Relaxed structures: P63mc GaN(11-20) on P-31m SrSb2O6(10-12)

2 cells of GaN(11-20) on 1 of SrSb2O6(10-12), with [0001] along [1-210]; the film is strained by +2.0% and −3.8% in the plane and +1.0% along its normal. The learned potential PET-MAD placed the film on the substrate, for up to three pairs of terminations. DFT then relaxed up to 6 Å on each side of the interface, with the rest of the substrate held and the rest of the film rigid, and the same atoms of each slab alone.

The interface (48 Ga, 48 N, 48 O, 16 Sb and 8 Sr atoms), relaxed in r2SCAN+rVV10:
168
Lattice="5.2861 0 0 0 10.603 0 0 0 50.4" pbc="T T F"
O 2.019 6.416 6.502
O 3.182 9.715 6.511
Sb 2.913 7.898 7.174
O 1.011 0.944 7.311
Sr 2.601 4.292 7.629
O 4.485 7.19 7.841
O 3.613 1.902 7.875
Sb 2.609 0.16 8.146
O 1.994 8.863 8.617
O 0.602 3.425 8.773
Sb 5.278 1.492 8.912
O 4.269 10.4 9.206
O 3.609 4.824 9.74
O 1.643 0.798 9.811
Sr 5.269 8.167 9.87
O 1.004 5.806 10.275
Sb 5.278 4.102 10.563
O 4.623 2.235 10.677
O 3.295 7.29 11.179
Sb 2.633 5.421 11.367
O 1.636 3.708 11.625
O 0.996 8.791 12.039
Sr 2.643 1.441 12.125
O 4.29 4.694 12.211
O 3.639 9.764 12.607
Sb 2.643 8.06 12.894
O 1.992 6.184 13.081
O 0.651 0.651 13.477
Sb 0 9.378 13.664
O 4.29 7.674 13.951
O 3.639 2.141 14.347
Sr 0 5.394 14.433
O 1.647 8.647 14.519
O 0.996 3.114 14.916
Sb 0 1.41 15.203
O 4.636 10.137 15.39
O 3.294 4.604 15.786
Sb 2.643 2.728 15.973
O 1.647 1.024 16.26
O 0.996 6.094 16.656
Sr 2.643 9.347 16.742
O 4.29 1.997 16.828
O 3.639 7.067 17.225
Sb 2.643 5.363 17.512
O 1.992 3.487 17.698
O 0.651 8.557 18.095
Sb 0 6.681 18.281
O 4.29 4.977 18.569
O 3.639 10.047 18.965
Sr 0 2.697 19.051
O 1.656 5.977 19.141
O 0.99 0.405 19.53
Sb 5.283 9.309 19.828
O 4.614 7.441 20.014
O 3.25 1.93 20.315
Sb 2.647 0.034 20.569
O 1.651 8.93 20.888
O 1.044 3.599 21.161
Sr 2.549 6.641 21.424
O 4.296 9.939 21.446
O 3.654 4.434 21.818
Sb 2.651 2.726 22.027
O 2.018 0.824 22.265
O 0.358 6.037 22.728
Sb 0.035 4.009 22.832
O 4.318 2.302 23.002
O 1.631 3.181 23.608
Sr 0.094 0.236 23.663
O 5.166 8.554 24.301
O 2.965 6.567 24.387
Sb 4.878 6.616 24.445
O 4.954 4.585 24.682
N 0.211 1.589 26.078
Ga 4.726 3.36 26.205
Ga 2.28 7.109 26.15
N 2.913 8.863 26.225
N 2.876 3.439 26.259
N 0.326 6.928 26.272
Ga 4.777 8.761 26.272
Ga 2.03 1.846 26.421
Ga 4.828 0.825 27.736
N 2.9 6.141 27.735
N 2.874 0.829 27.816
N 0.238 4.261 27.767
Ga 2.2 4.34 27.758
Ga 4.845 6.032 27.827
N 0.259 9.631 27.775
Ga 2.219 9.638 27.784
N 0.233 1.648 29.378
Ga 2.197 1.698 29.421
Ga 4.833 3.447 29.391
N 2.874 3.5 29.412
N 0.247 6.957 29.378
Ga 2.215 6.983 29.369
N 2.886 8.781 29.409
Ga 4.842 8.763 29.387
N 2.883 0.827 31.003
Ga 4.845 0.811 30.988
N 0.237 4.314 30.991
Ga 2.199 4.338 31
N 2.884 6.139 30.985
Ga 4.846 6.114 30.995
N 0.241 9.611 30.987
Ga 2.202 9.629 30.997
N 0.239 1.665 32.596
Ga 2.202 1.679 32.597
N 2.882 3.481 32.597
Ga 4.844 3.466 32.596
N 0.239 6.966 32.596
Ga 2.202 6.981 32.597
N 2.882 8.783 32.597
Ga 4.844 8.768 32.596
N 2.882 0.831 34.205
Ga 4.844 0.816 34.204
N 0.239 4.315 34.204
Ga 2.202 4.33 34.205
N 2.882 6.132 34.205
Ga 4.844 6.117 34.204
N 0.239 9.617 34.204
Ga 2.202 9.632 34.205
N 0.239 1.665 35.812
Ga 2.202 1.679 35.813
N 2.882 3.481 35.813
Ga 4.844 3.466 35.812
N 0.239 6.966 35.812
Ga 2.202 6.981 35.813
N 2.882 8.783 35.813
Ga 4.844 8.768 35.812
N 2.882 0.831 37.421
Ga 4.844 0.816 37.42
N 0.239 4.315 37.419
Ga 2.202 4.33 37.421
N 2.882 6.132 37.421
Ga 4.844 6.117 37.42
N 0.239 9.617 37.419
Ga 2.202 9.632 37.421
N 0.239 1.665 39.027
Ga 2.202 1.679 39.028
N 2.882 3.481 39.028
Ga 4.844 3.466 39.027
N 0.239 6.966 39.027
Ga 2.202 6.981 39.028
N 2.882 8.783 39.028
Ga 4.844 8.768 39.027
N 2.875 0.839 40.638
Ga 4.839 0.808 40.612
N 0.233 4.305 40.637
Ga 2.196 4.337 40.613
N 2.875 6.141 40.638
Ga 4.839 6.11 40.612
N 0.233 9.607 40.637
Ga 2.196 9.638 40.613
N 0.242 1.661 42.24
N 2.883 3.484 42.242
N 0.242 6.963 42.24
N 2.883 8.786 42.242
Ga 2.204 1.698 42.276
Ga 4.845 3.447 42.276
Ga 2.204 6.999 42.276
Ga 4.845 8.749 42.276
Ga 4.706 0.634 43.634
Ga 2.063 4.51 43.636
Ga 4.706 5.935 43.634
Ga 2.063 9.812 43.636
N 2.896 0.848 43.858
N 0.251 4.294 43.857
N 2.896 6.15 43.858
N 0.251 9.596 43.857

The strained slab of P63mc GaN(11-20) alone (48 Ga and 48 N atoms), relaxed in r2SCAN+rVV10:
96
Lattice="5.2861 0 0 0 10.603 0 0 0 30.72" pbc="T T F"
N 0.249 1.666 6.514
N 2.892 3.511 6.514
N 0.249 6.967 6.514
N 2.892 8.813 6.514
Ga 2.062 1.871 6.724
Ga 4.705 3.306 6.724
Ga 2.062 7.172 6.724
Ga 4.705 8.607 6.724
N 2.883 0.847 8.128
Ga 4.844 0.815 8.091
N 0.241 4.33 8.128
Ga 2.201 4.362 8.091
N 2.884 6.149 8.128
Ga 4.845 6.116 8.091
N 0.24 9.632 8.127
Ga 2.201 9.664 8.091
N 0.23 1.672 9.735
N 2.872 3.506 9.736
N 0.23 6.973 9.735
N 2.873 8.807 9.735
Ga 2.194 1.702 9.753
Ga 4.836 3.476 9.752
Ga 2.193 7.003 9.753
Ga 4.837 8.777 9.752
N 2.879 0.846 11.345
Ga 4.841 0.832 11.339
N 0.235 4.332 11.344
Ga 2.197 4.347 11.339
N 2.879 6.148 11.345
Ga 4.841 6.133 11.339
N 0.235 9.634 11.344
Ga 2.197 9.648 11.339
N 0.234 1.681 12.945
Ga 2.196 1.696 12.946
N 2.876 3.498 12.946
Ga 4.839 3.483 12.945
N 0.234 6.983 12.945
Ga 2.196 6.997 12.946
N 2.876 8.8 12.946
Ga 4.839 8.785 12.945
N 2.876 0.847 14.554
Ga 4.839 0.832 14.553
N 0.234 4.332 14.552
Ga 2.196 4.347 14.554
N 2.876 6.149 14.554
Ga 4.839 6.134 14.553
N 0.234 9.633 14.552
Ga 2.196 9.648 14.554
N 0.234 1.681 16.16
Ga 2.196 1.696 16.161
N 2.876 3.498 16.162
Ga 4.839 3.483 16.16
N 0.234 6.983 16.16
Ga 2.196 6.997 16.161
N 2.876 8.8 16.162
Ga 4.839 8.785 16.16
N 2.876 0.847 17.769
Ga 4.839 0.832 17.768
N 0.234 4.332 17.768
Ga 2.196 4.347 17.769
N 2.876 6.149 17.769
Ga 4.839 6.134 17.768
N 0.234 9.633 17.768
Ga 2.196 9.648 17.769
N 0.234 1.681 19.376
Ga 2.196 1.696 19.377
N 2.876 3.498 19.377
Ga 4.839 3.483 19.376
N 0.234 6.983 19.376
Ga 2.196 6.997 19.377
N 2.876 8.8 19.377
Ga 4.839 8.785 19.376
Ga 4.833 0.825 20.961
N 2.869 0.856 20.986
N 0.227 4.322 20.986
Ga 2.19 4.353 20.962
Ga 4.833 6.127 20.961
N 2.869 6.157 20.986
N 0.227 9.623 20.986
Ga 2.19 9.655 20.962
N 0.236 1.678 22.589
Ga 2.198 1.715 22.625
N 2.877 3.501 22.59
Ga 4.839 3.464 22.625
N 0.236 6.979 22.589
Ga 2.198 7.016 22.625
N 2.877 8.802 22.59
Ga 4.839 8.765 22.625
Ga 4.701 0.65 23.982
Ga 2.057 4.527 23.984
Ga 4.701 5.952 23.982
Ga 2.057 9.828 23.984
N 2.89 0.865 24.206
N 0.246 4.311 24.205
N 2.89 6.166 24.206
N 0.246 9.613 24.205
